Relaxed point defects in C6Si6N22Zr21 (R-3m)

Each is one defect in a periodic cell, named by the atoms that it adds and removes. Nearby atoms may have rearranged, and its site needn't be the most stable one. Unless it was free, the lattice is the bulk crystal's, which may come from another functional.

Cu in place of one C atom (C41CuN154Si42Zr147), relaxed in r2SCAN:
385
Lattice="7.9807 2.7646 0 1.5961 8.2937 0 1.5961 0.9215 72.918" pbc="T T T"
Cu 9.577 11.059 0.613
C 1.608 2.78 0.798
C 4.771 2.768 0.798
C 3.2 5.513 0.798
C 6.369 5.535 0.797
C 4.801 8.306 0.797
C 7.985 8.278 0.797
Si 3.176 1.842 1.464
Si 1.603 4.623 1.464
Si 4.799 4.595 1.464
Si 6.385 7.373 1.468
Si 7.981 4.76 1.569
Si 3.324 7.297 1.569
Si 7.85 10.061 1.569
C 3.188 1.842 3.353
C 1.598 4.613 3.353
C 4.793 4.604 3.353
C 7.981 4.645 3.418
C 3.225 7.355 3.418
C 6.385 7.373 3.36
C 7.95 10.119 3.418
Si 1.602 0.927 4
Si 3.193 3.687 3.981
Si 6.379 3.689 4
Si 1.598 6.444 4
Si 4.809 6.435 4.016
Si 7.985 6.477 4.016
Si 6.361 9.206 4.016
C 1.598 0.923 5.877
C 3.193 3.686 5.865
C 6.384 3.687 5.877
C 1.597 6.45 5.877
C 4.8 6.443 5.889
C 7.983 6.465 5.889
C 6.372 9.21 5.889
Si 1.598 2.768 6.492
Si 4.785 2.765 6.492
Si 3.194 5.526 6.492
Si 6.39 5.529 6.501
Si 4.785 8.29 6.501
Si 7.979 8.299 6.501
Si 9.577 11.059 6.491
N 1.598 2.766 8.221
N 4.787 2.766 8.221
N 3.192 5.527 8.221
N 6.389 5.528 8.229
N 4.785 8.291 8.229
N 7.98 8.298 8.229
N 9.577 11.058 8.221
Zr 3.192 1.843 9.412
Zr 1.596 4.608 9.412
Zr 4.789 4.608 9.412
Zr 7.983 4.607 9.412
Zr 3.191 7.371 9.412
Zr 6.385 7.372 9.415
Zr 7.98 10.139 9.412
N 1.597 0.921 10.682
N 3.192 3.686 10.681
N 6.385 3.687 10.682
N 1.595 6.451 10.682
N 4.788 6.45 10.682
N 7.982 6.45 10.682
N 6.385 9.216 10.682
Zr 1.596 2.765 12.091
Zr 4.788 2.765 12.091
Zr 3.192 5.529 12.091
Zr 6.385 5.529 12.092
Zr 4.788 8.294 12.092
Zr 7.981 8.294 12.092
Zr 9.577 11.058 12.092
N 1.596 0.921 13.527
N 3.192 3.686 13.527
N 6.385 3.686 13.527
N 1.596 6.451 13.527
N 4.788 6.45 13.528
N 7.981 6.451 13.528
N 6.384 9.215 13.528
Zr 3.192 1.843 14.813
Zr 1.596 4.607 14.813
Zr 4.788 4.607 14.813
Zr 7.981 4.607 14.813
Zr 3.192 7.372 14.813
Zr 6.384 7.372 14.813
Zr 7.981 10.137 14.813
N 1.596 2.764 16.09
N 4.788 2.764 16.09
N 3.192 5.529 16.09
N 6.384 5.529 16.09
N 4.788 8.293 16.09
N 7.981 8.293 16.09
N 9.577 11.058 16.09
Zr 1.596 0.921 17.511
Zr 3.192 3.686 17.511
Zr 6.384 3.686 17.511
Zr 1.596 6.45 17.511
Zr 4.788 6.45 17.511
Zr 7.98 6.45 17.511
Zr 6.384 9.215 17.511
N 1.596 2.764 18.936
N 4.788 2.764 18.936
N 3.192 5.529 18.936
N 6.384 5.529 18.936
N 4.788 8.293 18.936
N 7.98 8.293 18.936
N 9.577 11.058 18.936
Zr 3.192 1.843 20.224
Zr 1.596 4.607 20.224
Zr 4.788 4.607 20.224
Zr 7.98 4.607 20.224
Zr 3.192 7.372 20.224
Zr 6.384 7.372 20.224
Zr 7.98 10.136 20.224
N 1.596 0.921 21.505
N 3.192 3.686 21.505
N 6.384 3.686 21.505
N 4.788 6.45 21.505
N 7.98 6.45 21.505
N 6.384 9.215 21.505
N 9.576 9.215 21.505
Zr 1.596 2.764 22.926
Zr 4.788 2.764 22.926
Zr 3.192 5.529 22.926
Zr 6.384 5.529 22.926
Zr 4.788 8.293 22.926
Zr 7.98 8.293 22.926
Zr 9.576 11.058 22.926
N 1.596 0.921 24.349
N 3.192 3.685 24.349
N 6.384 3.685 24.349
N 4.788 6.45 24.349
N 7.98 6.45 24.349
N 6.384 9.215 24.349
N 9.576 9.215 24.349
Zr 3.192 1.842 25.635
Zr 1.596 4.607 25.635
Zr 4.788 4.607 25.635
Zr 7.98 4.607 25.635
Zr 3.192 7.371 25.635
Zr 6.384 7.371 25.635
Zr 7.98 10.136 25.635
N 1.596 2.764 26.918
N 4.788 2.764 26.918
N 3.192 5.528 26.918
N 6.384 5.528 26.918
N 4.788 8.293 26.918
N 7.98 8.293 26.918
N 9.576 11.058 26.918
Zr 1.596 0.921 28.341
Zr 3.192 3.685 28.341
Zr 6.384 3.685 28.341
Zr 4.788 6.45 28.341
Zr 7.98 6.45 28.341
Zr 6.384 9.214 28.341
Zr 9.576 9.214 28.341
N 1.596 2.764 29.763
N 4.788 2.764 29.763
N 3.192 5.528 29.763
N 6.384 5.528 29.763
N 4.788 8.293 29.763
N 7.98 8.293 29.763
N 9.576 11.057 29.763
Zr 3.192 1.842 31.048
Zr 1.596 4.607 31.048
Zr 4.788 4.607 31.048
Zr 7.98 4.607 31.048
Zr 3.192 7.371 31.048
Zr 6.384 7.371 31.048
Zr 7.98 10.136 31.048
N 1.596 0.921 32.332
N 3.192 3.685 32.332
N 6.384 3.685 32.331
N 4.788 6.45 32.331
N 7.98 6.45 32.331
N 6.384 9.214 32.331
N 9.576 9.214 32.331
Zr 1.596 2.764 33.754
Zr 4.788 2.764 33.754
Zr 3.192 5.528 33.754
Zr 6.384 5.528 33.754
Zr 4.788 8.293 33.754
Zr 7.98 8.293 33.754
Zr 9.576 11.058 33.754
N 1.596 0.921 35.177
N 3.192 3.685 35.177
N 6.384 3.685 35.177
N 4.788 6.45 35.177
N 7.98 6.45 35.177
N 6.384 9.214 35.177
N 9.576 9.214 35.177
Zr 3.192 1.842 36.461
Zr 1.596 4.607 36.461
Zr 4.788 4.607 36.461
Zr 7.98 4.607 36.461
Zr 3.192 7.371 36.461
Zr 6.384 7.371 36.461
Zr 7.98 10.136 36.461
N 1.596 2.764 37.745
N 4.788 2.764 37.745
N 3.192 5.528 37.745
N 6.384 5.528 37.745
N 4.788 8.293 37.745
N 7.98 8.293 37.745
N 9.576 11.058 37.745
Zr 1.596 0.921 39.167
Zr 3.192 3.685 39.167
Zr 6.384 3.685 39.167
Zr 4.788 6.45 39.167
Zr 7.98 6.45 39.167
Zr 6.384 9.215 39.167
Zr 9.576 9.215 39.167
N 1.596 2.764 40.59
N 4.788 2.764 40.59
N 3.192 5.529 40.59
N 6.384 5.529 40.59
N 4.788 8.293 40.59
N 7.98 8.293 40.59
N 9.576 11.058 40.59
Zr 3.192 1.843 41.874
Zr 4.788 4.607 41.874
Zr 7.98 4.607 41.874
Zr 3.192 7.372 41.874
Zr 6.384 7.372 41.874
Zr 9.576 7.372 41.874
Zr 7.98 10.136 41.874
N 1.596 0.921 43.158
N 3.192 3.686 43.158
N 6.384 3.686 43.158
N 4.788 6.45 43.158
N 7.98 6.45 43.158
N 6.384 9.215 43.158
N 9.576 9.215 43.158
Zr 1.596 2.764 44.581
Zr 4.788 2.764 44.581
Zr 3.192 5.529 44.581
Zr 6.384 5.529 44.581
Zr 4.788 8.293 44.581
Zr 7.98 8.293 44.581
Zr 9.577 11.058 44.581
N 1.596 0.921 46.003
N 3.192 3.686 46.003
N 6.384 3.686 46.003
N 4.788 6.45 46.003
N 7.98 6.45 46.003
N 6.384 9.215 46.003
N 9.577 9.215 46.003
Zr 3.192 1.843 47.287
Zr 4.788 4.607 47.287
Zr 7.98 4.607 47.287
Zr 3.192 7.372 47.287
Zr 6.384 7.372 47.287
Zr 9.577 7.372 47.287
Zr 7.98 10.137 47.287
N 1.596 2.764 48.572
N 4.788 2.764 48.572
N 3.192 5.529 48.572
N 6.384 5.529 48.572
N 4.788 8.294 48.572
N 7.981 8.294 48.572
N 9.577 11.058 48.572
Zr 1.596 0.922 49.995
Zr 3.192 3.686 49.995
Zr 6.384 3.686 49.995
Zr 4.788 6.451 49.995
Zr 7.981 6.451 49.995
Zr 6.384 9.215 49.995
Zr 9.577 9.215 49.995
N 1.596 2.765 51.417
N 4.788 2.765 51.417
N 3.192 5.529 51.417
N 6.385 5.529 51.417
N 4.788 8.294 51.417
N 7.981 8.294 51.417
N 9.577 11.058 51.417
Zr 3.192 1.843 52.698
Zr 4.788 4.608 52.698
Zr 7.981 4.608 52.698
Zr 3.192 7.372 52.698
Zr 6.385 7.372 52.698
Zr 9.577 7.372 52.698
Zr 7.981 10.137 52.698
N 1.596 0.922 53.985
N 3.192 3.686 53.985
N 6.385 3.686 53.985
N 4.788 6.451 53.985
N 7.981 6.451 53.985
N 6.385 9.216 53.985
N 9.577 9.216 53.985
Zr 4.789 2.765 55.41
Zr 3.192 5.53 55.41
Zr 6.385 5.53 55.41
Zr 9.577 5.53 55.41
Zr 4.789 8.294 55.41
Zr 7.981 8.294 55.41
Zr 9.577 11.059 55.41
N 1.596 0.922 56.831
N 3.192 3.687 56.831
N 6.385 3.687 56.831
N 4.789 6.451 56.831
N 7.981 6.451 56.831
N 6.385 9.216 56.831
N 9.577 9.216 56.831
Zr 3.193 1.844 58.11
Zr 4.789 4.608 58.111
Zr 7.981 4.608 58.111
Zr 3.193 7.373 58.11
Zr 6.385 7.373 58.11
Zr 9.577 7.373 58.11
Zr 7.981 10.137 58.111
N 4.789 2.765 59.393
N 3.192 5.53 59.393
N 6.385 5.53 59.393
N 9.577 5.53 59.393
N 4.789 8.294 59.393
N 7.981 8.294 59.393
N 9.577 11.059 59.393
Zr 1.596 0.922 60.828
Zr 3.193 3.687 60.828
Zr 6.385 3.687 60.828
Zr 4.789 6.452 60.828
Zr 7.981 6.452 60.828
Zr 6.385 9.216 60.828
Zr 9.577 9.216 60.828
N 4.789 2.765 62.239
N 3.192 5.53 62.239
N 6.385 5.531 62.239
N 9.578 5.53 62.239
N 4.788 8.294 62.239
N 7.981 8.295 62.24
N 9.577 11.06 62.239
Zr 3.193 1.843 63.514
Zr 4.789 4.609 63.512
Zr 7.982 4.61 63.514
Zr 3.191 7.373 63.514
Zr 6.385 7.373 63.515
Zr 9.577 7.373 63.515
Zr 7.981 10.138 63.515
N 1.597 0.922 64.696
N 3.194 3.683 64.69
N 6.388 3.69 64.69
N 4.785 6.453 64.69
N 7.981 6.453 64.696
N 6.387 9.215 64.696
N 9.576 9.215 64.696
Si 1.597 0.922 66.433
Si 3.195 3.683 66.426
Si 6.387 3.691 66.426
Si 4.785 6.452 66.426
Si 7.979 6.453 66.433
Si 6.388 9.217 66.433
Si 9.577 9.213 66.433
C 4.8 2.771 67.032
C 3.192 5.518 67.032
C 6.375 5.537 67.032
C 9.577 5.531 67.039
C 4.79 8.294 67.039
C 9.576 11.058 67.039
C 7.981 8.295 67.05
Si 4.803 2.772 68.914
Si 3.191 5.515 68.914
Si 6.372 5.539 68.914
Si 9.576 5.531 68.924
Si 4.79 8.295 68.924
Si 7.981 8.295 68.938
Si 9.577 11.057 68.924
C 3.225 1.864 69.511
C 7.948 4.627 69.511
C 3.194 7.335 69.511
C 4.789 4.608 69.553
C 6.382 7.376 69.558
C 9.576 7.369 69.558
C 7.985 10.138 69.558
Si 3.205 1.853 71.387
Si 4.789 4.608 71.441
Si 7.967 4.615 71.387
Si 3.194 7.358 71.387
Si 6.384 7.374 71.444
Si 9.576 7.372 71.444
Si 7.983 10.137 71.444
C 1.596 0.922 71.728
C 3.188 3.693 72.099
C 6.382 3.68 72.099
C 4.796 6.452 72.099
C 7.984 6.453 72.098
C 6.385 9.213 72.098
C 9.575 9.218 72.098

Cu in place of one N atom (C42CuN153Si42Zr147), relaxed in r2SCAN:
385
Lattice="7.9807 2.7646 0 1.5961 8.2937 0 1.5961 0.9215 72.918" pbc="T T T"
C 1.585 2.758 0.785
C 4.778 2.761 0.784
C 3.18 5.524 0.784
C 6.372 5.525 0.786
C 4.778 8.289 0.788
C 7.969 8.288 0.787
C 9.566 11.053 0.787
Si 3.184 1.841 1.411
Si 1.584 4.599 1.41
Si 4.775 4.605 1.409
Si 7.967 4.604 1.411
Si 3.182 7.365 1.411
Si 6.373 7.368 1.415
Si 7.97 10.131 1.41
C 3.187 1.843 3.306
C 1.584 4.594 3.305
C 4.772 4.607 3.302
C 7.964 4.603 3.308
C 3.182 7.363 3.309
C 6.372 7.368 3.312
C 7.97 10.131 3.306
Si 1.587 0.918 3.885
Si 3.184 3.687 3.916
Si 6.359 3.685 3.895
Si 1.584 6.431 3.894
Si 4.781 6.442 3.918
Si 7.964 6.447 3.915
Si 6.377 9.212 3.913
C 1.632 0.944 5.754
C 3.191 3.706 5.821
C 6.332 3.684 5.796
C 1.577 6.409 5.794
C 4.793 6.437 5.82
C 7.964 6.451 5.816
C 6.391 9.214 5.813
Si 9.478 11.002 6.251
Si 1.594 2.835 6.392
Si 4.761 2.756 6.446
Si 4.846 8.261 6.391
Si 7.965 8.284 6.44
Si 3.196 5.541 6.457
Si 6.386 5.518 6.457
Cu 1.227 0.711 7.73
N 1.576 2.739 8.153
N 4.802 2.752 8.182
N 3.182 5.543 8.195
N 6.394 5.518 8.195
N 4.752 8.291 8.152
N 7.98 8.316 8.177
Zr 3.185 1.851 9.433
Zr 1.6 4.607 9.378
Zr 4.793 4.59 9.377
Zr 6.369 7.381 9.374
Zr 7.931 10.108 9.426
Zr 7.934 4.686 9.548
Zr 3.232 7.294 9.546
N 1.608 0.928 10.724
N 3.191 3.687 10.671
N 6.364 3.686 10.684
N 1.581 6.425 10.677
N 4.808 6.44 10.696
N 7.973 6.484 10.691
N 6.41 9.23 10.668
Zr 1.608 2.768 12.099
Zr 4.794 2.774 12.084
Zr 3.193 5.519 12.093
Zr 6.377 5.539 12.097
Zr 4.801 8.306 12.098
Zr 7.989 8.296 12.083
Zr 9.58 11.062 12.093
N 1.601 0.922 13.527
N 3.197 3.687 13.518
N 6.392 3.692 13.522
N 1.6 6.454 13.521
N 4.788 6.459 13.523
N 7.983 6.453 13.523
N 6.394 9.22 13.521
Zr 3.197 1.848 14.833
Zr 1.6 4.612 14.832
Zr 4.793 4.609 14.832
Zr 7.984 4.611 14.836
Zr 3.198 7.376 14.835
Zr 6.39 7.377 14.836
Zr 7.985 10.139 14.831
N 1.6 2.768 16.102
N 4.794 2.768 16.102
N 3.196 5.531 16.102
N 6.388 5.532 16.103
N 4.792 8.298 16.104
N 7.986 8.298 16.103
N 9.581 11.061 16.1
Zr 1.6 0.925 17.519
Zr 3.196 3.689 17.519
Zr 6.388 3.689 17.519
Zr 1.601 6.453 17.519
Zr 4.793 6.453 17.519
Zr 7.985 6.453 17.519
Zr 6.389 9.218 17.519
N 1.6 2.767 18.941
N 4.792 2.767 18.941
N 3.196 5.532 18.941
N 6.389 5.532 18.942
N 4.793 8.296 18.942
N 7.984 8.296 18.942
N 9.581 11.061 18.94
Zr 3.196 1.845 20.237
Zr 1.6 4.61 20.237
Zr 4.792 4.61 20.237
Zr 7.985 4.61 20.237
Zr 3.196 7.374 20.238
Zr 6.389 7.374 20.238
Zr 7.984 10.139 20.237
N 1.6 0.923 21.517
N 3.196 3.688 21.517
N 6.388 3.688 21.517
N 4.792 6.453 21.517
N 7.985 6.453 21.517
N 6.388 9.217 21.517
N 9.58 9.217 21.517
Zr 1.6 2.766 22.938
Zr 4.792 2.766 22.938
Zr 3.196 5.531 22.938
Zr 6.388 5.531 22.938
Zr 4.792 8.295 22.938
Zr 7.984 8.296 22.938
Zr 9.58 11.06 22.938
N 1.6 0.923 24.359
N 3.196 3.687 24.359
N 6.388 3.688 24.359
N 4.792 6.452 24.359
N 7.984 6.452 24.359
N 6.388 9.216 24.36
N 9.58 9.217 24.359
Zr 3.196 1.844 25.647
Zr 1.6 4.609 25.647
Zr 4.792 4.609 25.646
Zr 7.984 4.609 25.647
Zr 3.196 7.374 25.647
Zr 6.388 7.373 25.647
Zr 7.984 10.138 25.647
N 1.6 2.766 26.93
N 4.792 2.766 26.93
N 3.196 5.53 26.93
N 6.388 5.53 26.93
N 4.792 8.295 26.93
N 7.984 8.295 26.93
N 9.58 11.059 26.93
Zr 1.599 0.922 28.353
Zr 3.195 3.687 28.353
Zr 6.388 3.687 28.353
Zr 4.792 6.451 28.353
Zr 7.984 6.451 28.353
Zr 6.388 9.216 28.353
Zr 9.58 9.216 28.353
N 1.599 2.765 29.775
N 4.791 2.765 29.775
N 3.195 5.53 29.775
N 6.388 5.53 29.775
N 4.791 8.294 29.775
N 7.984 8.294 29.775
N 9.58 11.059 29.775
Zr 3.195 1.843 31.059
Zr 1.599 4.608 31.059
Zr 4.791 4.608 31.059
Zr 7.984 4.608 31.059
Zr 3.195 7.372 31.059
Zr 6.387 7.372 31.059
Zr 7.984 10.137 31.059
N 1.599 0.922 32.343
N 3.195 3.686 32.343
N 6.387 3.686 32.343
N 4.791 6.451 32.343
N 7.983 6.451 32.343
N 6.387 9.215 32.343
N 9.58 9.215 32.343
Zr 1.599 2.764 33.766
Zr 4.791 2.764 33.766
Zr 3.195 5.529 33.766
Zr 6.387 5.529 33.766
Zr 4.791 8.293 33.766
Zr 7.983 8.293 33.766
Zr 9.579 11.058 33.766
N 1.598 0.921 35.189
N 3.194 3.686 35.189
N 6.387 3.686 35.189
N 4.791 6.45 35.189
N 7.983 6.45 35.189
N 6.387 9.215 35.189
N 9.579 9.215 35.189
Zr 3.194 1.842 36.473
Zr 1.598 4.607 36.473
Zr 4.79 4.607 36.473
Zr 7.983 4.607 36.473
Zr 3.194 7.372 36.473
Zr 6.387 7.372 36.473
Zr 7.983 10.136 36.473
N 1.598 2.764 37.757
N 4.79 2.764 37.757
N 3.194 5.528 37.757
N 6.386 5.528 37.757
N 4.79 8.293 37.756
N 7.982 8.293 37.757
N 9.579 11.057 37.757
Zr 1.597 0.92 39.179
Zr 3.194 3.685 39.179
Zr 6.386 3.685 39.179
Zr 4.79 6.45 39.179
Zr 7.982 6.45 39.179
Zr 6.386 9.214 39.179
Zr 9.578 9.214 39.179
N 1.597 2.763 40.602
N 4.789 2.763 40.602
N 3.193 5.528 40.602
N 6.385 5.528 40.602
N 4.789 8.292 40.602
N 7.982 8.292 40.602
N 9.578 11.057 40.602
Zr 3.193 1.842 41.886
Zr 4.789 4.606 41.886
Zr 7.981 4.606 41.886
Zr 3.193 7.371 41.886
Zr 6.385 7.371 41.886
Zr 9.577 7.371 41.886
Zr 7.981 10.135 41.886
N 1.596 0.92 43.17
N 3.192 3.685 43.17
N 6.385 3.685 43.17
N 4.789 6.449 43.17
N 7.981 6.449 43.17
N 6.385 9.214 43.17
N 9.577 9.214 43.17
Zr 1.596 2.763 44.593
Zr 4.788 2.763 44.593
Zr 3.192 5.527 44.593
Zr 6.384 5.527 44.593
Zr 4.788 8.292 44.593
Zr 7.98 8.292 44.593
Zr 9.576 11.057 44.593
N 1.595 0.92 46.015
N 3.191 3.684 46.015
N 6.384 3.684 46.015
N 4.787 6.449 46.015
N 7.98 6.449 46.015
N 6.384 9.213 46.015
N 9.576 9.213 46.015
Zr 3.191 1.841 47.299
Zr 4.787 4.606 47.299
Zr 7.979 4.606 47.299
Zr 3.191 7.37 47.299
Zr 6.383 7.37 47.299
Zr 9.575 7.37 47.299
Zr 7.979 10.135 47.299
N 1.594 2.762 48.584
N 4.787 2.762 48.584
N 3.19 5.527 48.584
N 6.383 5.527 48.584
N 4.787 8.292 48.584
N 7.979 8.292 48.584
N 9.575 11.056 48.584
Zr 1.594 0.919 50.007
Zr 3.19 3.684 50.007
Zr 6.382 3.684 50.007
Zr 4.786 6.448 50.007
Zr 7.978 6.448 50.007
Zr 6.382 9.213 50.007
Zr 9.574 9.213 50.007
N 1.593 2.762 51.428
N 4.785 2.762 51.428
N 3.189 5.527 51.428
N 6.381 5.527 51.428
N 4.785 8.291 51.428
N 7.978 8.291 51.428
N 9.574 11.056 51.428
Zr 3.189 1.84 52.71
Zr 4.785 4.605 52.71
Zr 7.977 4.605 52.71
Zr 3.189 7.37 52.71
Zr 6.381 7.37 52.71
Zr 9.573 7.37 52.71
Zr 7.977 10.134 52.71
N 1.592 0.919 53.996
N 3.188 3.683 53.996
N 6.38 3.683 53.996
N 4.784 6.448 53.996
N 7.977 6.448 53.996
N 6.38 9.212 53.996
N 9.573 9.212 53.996
Zr 4.784 2.762 55.422
Zr 3.187 5.526 55.422
Zr 6.38 5.526 55.422
Zr 9.572 5.526 55.422
Zr 4.784 8.291 55.422
Zr 7.976 8.291 55.422
Zr 9.572 11.055 55.422
N 1.591 0.918 56.843
N 3.187 3.683 56.843
N 6.379 3.683 56.843
N 4.783 6.448 56.843
N 7.975 6.448 56.843
N 6.379 9.212 56.843
N 9.571 9.212 56.843
Zr 3.186 1.84 58.123
Zr 4.782 4.604 58.123
Zr 7.975 4.604 58.123
Zr 3.186 7.369 58.123
Zr 6.379 7.369 58.123
Zr 9.571 7.369 58.123
Zr 7.975 10.134 58.123
N 4.782 2.761 59.404
N 3.186 5.526 59.404
N 6.378 5.526 59.404
N 9.57 5.526 59.404
N 4.782 8.29 59.404
N 7.974 8.29 59.404
N 9.57 11.055 59.404
Zr 1.589 0.918 60.839
Zr 3.185 3.683 60.839
Zr 6.377 3.683 60.839
Zr 4.781 6.447 60.839
Zr 7.973 6.447 60.839
Zr 6.377 9.212 60.839
Zr 9.57 9.212 60.839
N 4.781 2.761 62.25
N 3.184 5.525 62.25
N 6.377 5.525 62.25
N 9.569 5.525 62.25
N 4.781 8.29 62.25
N 7.973 8.29 62.25
N 9.569 11.055 62.25
Zr 3.184 1.839 63.527
Zr 4.78 4.604 63.527
Zr 7.972 4.604 63.527
Zr 3.184 7.368 63.527
Zr 6.376 7.368 63.527
Zr 9.569 7.368 63.527
Zr 7.972 10.133 63.527
N 1.588 0.918 64.704
N 3.184 3.682 64.704
N 6.376 3.682 64.704
N 4.78 6.447 64.704
N 7.972 6.447 64.704
N 6.376 9.211 64.704
N 9.568 9.211 64.704
Si 1.587 0.917 66.443
Si 3.183 3.682 66.443
Si 6.375 3.682 66.443
Si 4.779 6.447 66.443
Si 7.971 6.447 66.443
Si 6.375 9.211 66.443
Si 9.567 9.211 66.443
C 4.779 2.76 67.048
C 3.183 5.525 67.048
C 6.375 5.525 67.048
C 9.567 5.525 67.048
C 4.779 8.29 67.048
C 7.971 8.29 67.048
C 9.567 11.054 67.048
Si 4.778 2.76 68.934
Si 3.182 5.525 68.934
Si 6.375 5.525 68.934
Si 9.567 5.525 68.934
Si 4.778 8.289 68.934
Si 7.971 8.289 68.934
Si 9.567 11.054 68.934
C 3.182 1.838 69.547
C 4.778 4.603 69.546
C 7.971 4.603 69.547
C 3.182 7.368 69.547
C 6.374 7.368 69.547
C 9.567 7.368 69.547
C 7.971 10.132 69.547
Si 3.182 1.838 71.43
Si 4.778 4.603 71.428
Si 7.97 4.603 71.429
Si 3.181 7.368 71.429
Si 6.374 7.368 71.429
Si 9.566 7.368 71.429
Si 7.97 10.132 71.43
C 1.586 0.917 72.068
C 3.181 3.681 72.067
C 6.374 3.682 72.067
C 4.777 6.446 72.067
C 7.97 6.447 72.068
C 6.374 9.211 72.069
C 9.566 9.21 72.069
